Relaxed surfaces of ZnGeO3 (C2/c)

Miller indices refer to the conventional cell with roughly a = 9.7 Å, b = 9.0 Å, c = 5.2 Å, beta = 102.0°. A slab's termination, or an adsorbate's site, needn't be the most stable one. Unless it was free, the lattice is the bulk crystal's, which may come from another functional.

A (010) slab (12 Ge, 36 O and 12 Zn atoms), relaxed in r2SCAN:
60
Lattice="5.1869 0 0 -3.0046 9.5034 0 0 0 27.4247" pbc="T T F"
O 2.488 1.229 7.015
O 2.288 8.274 7.015
Zn 3.89 0 7.344
Ge 1.602 1.956 8.286
Ge -2.013 7.547 8.286
O 1.395 3.691 8.375
O -1.806 5.812 8.375
O -0.098 1.357 8.553
Zn -0.206 4.752 8.584
O -0.313 8.146 8.553
O 2.464 1.373 9.788
O 2.312 8.13 9.788
Ge 4.165 1.874 10.015
O -1.093 3.622 10.032
Zn 2.388 4.752 9.977
O 0.682 5.882 10.032
Ge 0.611 7.629 10.015
Zn 1.297 0 11.287
O -0.329 1.095 11.379
O -0.082 8.408 11.379
O 1.416 3.656 11.51
O -1.827 5.848 11.51
Zn -0.206 4.752 11.663
Zn 3.89 0 12.862
O 2.155 1.107 12.897
Ge 2.114 2.852 12.86
Ge 2.662 6.651 12.86
O -2.566 8.396 12.897
O 3.804 3.408 13.11
O 0.972 6.096 13.11
O 1.211 3.408 14.314
O -1.622 6.096 14.314
O 4.748 1.107 14.528
O 0.027 8.396 14.528
Zn 1.297 0 14.563
Ge -0.48 2.852 14.564
Ge 0.069 6.651 14.564
Zn 2.388 4.752 15.761
O 4.009 3.656 15.914
O 0.766 5.848 15.914
O 2.265 1.095 16.046
O 2.511 8.408 16.046
Zn 3.89 0 16.138
Ge 1.571 1.874 17.41
O 1.5 3.622 17.392
Zn -0.206 4.752 17.447
O 3.275 5.882 17.392
Ge -1.983 7.629 17.41
O -0.13 1.373 17.636
O -0.281 8.13 17.636
Zn 2.388 4.752 18.841
O 2.496 1.357 18.872
O 2.28 8.146 18.872
O 3.988 3.691 19.05
O 0.788 5.812 19.05
Ge 4.195 1.956 19.138
Ge 0.58 7.547 19.138
Zn 1.297 0 20.08
O -0.106 1.229 20.41
O -0.306 8.274 20.41

A (110) slab (8 Ge, 24 O and 8 Zn atoms), relaxed in r2SCAN:
40
Lattice="5.1869 0 0 1.0911 6.5687 0 0 0 26.7105" pbc="T T F"
O 0.461 1.033 6.755
O 5.513 4.083 7.373
Zn 1.056 5.934 7.537
Ge 5.475 2.386 7.784
O 4.457 6.452 8.256
O 3.851 2.577 8.615
Zn 3.929 4.619 8.7
Ge 2.859 1.217 9.227
O 1.256 1.981 9.249
O 2.157 5.41 9.189
O 5.031 4.505 10.55
Ge 1.518 5.095 10.758
O 2.921 0.865 10.925
O 2.449 3.702 11.406
Zn 1.311 1.7 11.666
Ge 4.126 3.916 11.977
O 1.513 6.335 11.984
O 4.847 2.417 12.415
Zn 3.885 0.589 12.694
O 4.109 5.202 13.156
O 2.169 1.367 13.554
Zn 2.393 5.98 14.017
O 1.431 4.152 14.295
O 4.765 0.233 14.726
Ge 2.152 2.653 14.733
Zn 4.967 4.868 15.045
O 3.829 2.867 15.304
O 3.357 5.704 15.785
Ge 4.76 1.473 15.952
O 1.248 2.064 16.161
O 4.121 1.159 17.522
O 5.022 4.588 17.462
Ge 3.42 5.351 17.484
Zn 2.349 1.95 18.01
O 2.427 3.992 18.095
O 1.821 0.117 18.454
Ge 0.803 4.183 18.926
Zn 5.222 0.635 19.173
O 0.765 2.486 19.338
O 5.817 5.536 19.956

A (130) slab (16 Ge, 48 O and 16 Zn atoms), relaxed in r2SCAN:
80
Lattice="5.1869 0 0 -1.9135 14.9592 0 0 0 27.4643" pbc="T T F"
O 2.171 9.917 6.986
O 2.979 7.064 7.582
Zn 0.727 10.89 7.626
O -0.569 12.239 7.72
Ge 2.944 8.735 7.966
O -0.532 9.234 8.416
Zn 2.317 5.919 8.911
O 2.054 11.939 9.24
Ge -1.436 12.55 9.156
O 0.521 6.616 9.283
Ge 0.412 8.31 9.633
O 2.095 8.926 9.595
O 1.55 4.137 9.709
O -1.584 14.195 9.765
Zn 3.92 0.152 10.285
O 2.367 1.278 10.362
O -0.564 11.57 10.427
Zn -0.066 5.204 10.496
O 3.359 6.155 10.606
Ge 2.29 2.969 10.753
Ge 1.139 11.968 10.775
O 4.006 3.439 11.154
O -0.209 8.698 11.202
O 1.082 13.639 11.341
Zn 3.39 9.774 11.399
Zn -0.625 14.687 11.606
O 1.819 10.822 11.862
O 4.817 0.834 12.026
Ge 2.662 6.595 12.114
O 0.977 5.956 12.174
O 1.364 3.088 12.326
Ge 4.849 2.524 12.472
O 2.582 8.238 12.655
O -1.623 13.233 12.739
Zn 0.841 9.29 12.88
Zn 1.94 14.23 13.249
O 3.575 5.606 13.307
O -0.862 10.362 13.282
O 2.187 0.297 13.487
Ge 0.071 6.076 13.732
Ge -0.893 12.036 13.732
O 4.091 2.856 13.977
Zn 2.425 3.882 14.215
O 0.04 7.75 14.182
O 0.789 12.506 14.157
Zn 3.523 8.823 14.584
O 0.801 4.879 14.726
O 1.783 9.874 14.809
Ge 1.429 0.629 14.993
O 4.914 0.065 15.138
O 3.388 12.156 15.29
O 1.461 2.319 15.438
Ge 1.703 11.517 15.351
O 2.546 7.29 15.602
Zn -0.197 3.425 15.858
O 3.282 4.473 16.123
Zn 0.975 8.338 16.065
O -0.613 9.414 16.263
O 0.358 14.673 16.31
Ge 3.988 0.184 16.711
Ge 3.226 6.144 16.689
O 1.006 11.957 16.858
O -0.258 6.542 17.038
Zn -0.756 12.908 16.968
O 3.911 1.875 17.102
Zn 2.358 3.001 17.179
O 0.761 3.918 17.699
Ge -1.234 9.802 17.831
O 2.815 13.975 17.755
O 2.269 9.186 17.869
O 2.311 6.173 18.224
O -1.343 11.497 18.181
Ge 0.614 5.562 18.308
Zn 2.047 12.193 18.553
O -0.29 8.879 19.048
Ge 1.421 9.377 19.498
O -0.254 5.873 19.744
Zn 3.638 7.222 19.838
O 1.385 11.048 19.883
O 2.194 8.196 20.478

A (100) slab (12 Ge, 36 O and 12 Zn atoms), relaxed in r2SCAN with the first 24 atoms held:
60
Lattice="5.1869 0 0 0 9.0707 0 0 0 28.1951" pbc="T T F"
Zn 4.981 2.138 11.722
Zn 2.388 3.677 11.722
Zn 4.981 5.394 11.722
Zn 2.388 6.933 11.722
O 3.355 2.207 12.834
O 0.652 3.723 12.828
O 3.245 5.347 12.828
O 0.762 6.864 12.834
O 0.979 0.605 13.063
O 3.573 8.466 13.063
Ge 2.667 0.84 13.62
Ge 0.074 8.231 13.62
Ge 0.606 3.696 14.575
Ge 3.2 5.375 14.575
O 2.294 3.93 15.133
O 4.887 5.14 15.133
O 2.621 0.812 15.367
O 5.105 2.328 15.361
O 2.512 6.742 15.361
O 0.028 8.259 15.367
Zn 0.886 0.859 16.473
Zn 3.479 2.397 16.473
Zn 0.886 6.673 16.473
Zn 3.479 8.212 16.473
O 4.443 2.429 7.78
O 1.849 6.642 7.78
Zn 0.525 1.202 7.862
Zn 3.119 7.868 7.862
O 2.249 0.622 8.258
O 2.29 3.9 8.333
O 4.884 5.171 8.333
O 4.843 8.449 8.258
Ge 3.981 3.739 8.784
Ge 1.387 5.332 8.784
Ge 2.333 0.845 9.996
Ge 4.927 8.226 9.996
O 4.011 0.633 10.542
O 1.417 8.438 10.542
O 1.458 2.177 10.613
O 4.086 3.659 10.568
O 1.493 5.412 10.568
O 4.051 6.894 10.613
O 4.295 0.805 17.564
O 1.889 2.31 17.582
O 4.482 6.76 17.582
O 1.702 8.265 17.564
O 4.762 3.94 17.918
O 2.169 5.131 17.918
Ge 1.28 3.652 18.422
Ge 3.873 5.419 18.422
Ge 4.189 0.744 19.337
Ge 1.596 8.327 19.337
O 0.682 0.667 19.847
O 3.275 8.404 19.847
O 3.457 2.064 20.175
O 1.164 3.823 20.183
O 3.758 5.248 20.183
O 0.864 7.007 20.175
Zn 4.508 3.475 20.519
Zn 1.915 5.596 20.519
